Computed properties of RbAgHgS2 (I-4m2)

This crystal was derived from RbAgHgTe2 (I-4m2; itself a constructed crystal) by replacing Te by S.

VASP relaxed the cell in HSE06, with PBE PAW potentials (S, Rb_sv, Ag, Hg), a 450 eV cutoff, Gaussian smearing of 0.02 eV, 25% exact exchange screened at 0.2 1/Å, and energies, forces and stresses corrected to twice the k-points along each axis by r2SCAN's change. A copy was also relaxed with r2SCAN (VASP).

Computing times, on virtual CPUs of a shared Intel Xeon server
Method | k-points | One run
HSE06 (VASP) | 4×4×4 | not given
r2SCAN (VASP) | 5×5×5 | not given
mBEEF (VASP) | 5×5×5 | not given
SCAN (GPAW) | 5×5×5 | 7.5 min on 2 CPUs
SCAN0 (VASP) | 3×3×3 | not given
One run is the wall time to compute the 5-atom cell from scratch, at fixed geometry with those k-points, plus any analysis of its bands, orbitals and charges, which differs between methods. Semilocal runs correct the energies, forces and stresses of HSE06 (VASP) for a coarse k-mesh, and a single run's time leaves them out.

Spin-orbit coupling is left out of the properties listed below, though the crystal holds Hg. The formation energy's elemental references include the S8 molecule. The HSE06 k-mesh is coarse, which can put its gap about 0.05 eV off.

Property | Method and value
Band gap (eV) | HSE06 gives 1.24, r2SCAN gives 0.60
Formation energy (eV/atom) | HSE06 gives −0.510, r2SCAN gives −0.556
Volume per atom (Å³) | HSE06 gives 26.05, r2SCAN gives 25.46

In HSE06 the valence edge is mainly S p and Ag d; the conduction edge is mainly Hg s, S p and S s. SCAN0 typically makes a semiconductor's gap 0.7 eV too wide. The hybrid SCAN0 in the program VASP disagrees on the band gap, giving 1.99 eV. LDA in the program GPAW disagrees on the volume per atom, giving 23.05 Å³.

At 0 K, PBEsol in the program VASP finds no imaginary vibration at the zone centre.

The crystal is tetragonal (I-4m2). Its primitive cell in JSON:
{"lattice_angstrom": [[-4.3005, 0.0, 0.0], [0.0, 4.3005, 0.0], [2.1503, -2.1503, -7.0437]], "species": ["Rb", "Ag", "S", "S", "Hg"], "fractional": [[0.0, 0.0, 0.0], [0.25, 0.75, 0.5], [0.6385, 0.6385, 0.277], [0.3615, 0.3615, 0.723], [0.75, 0.25, 0.5]]}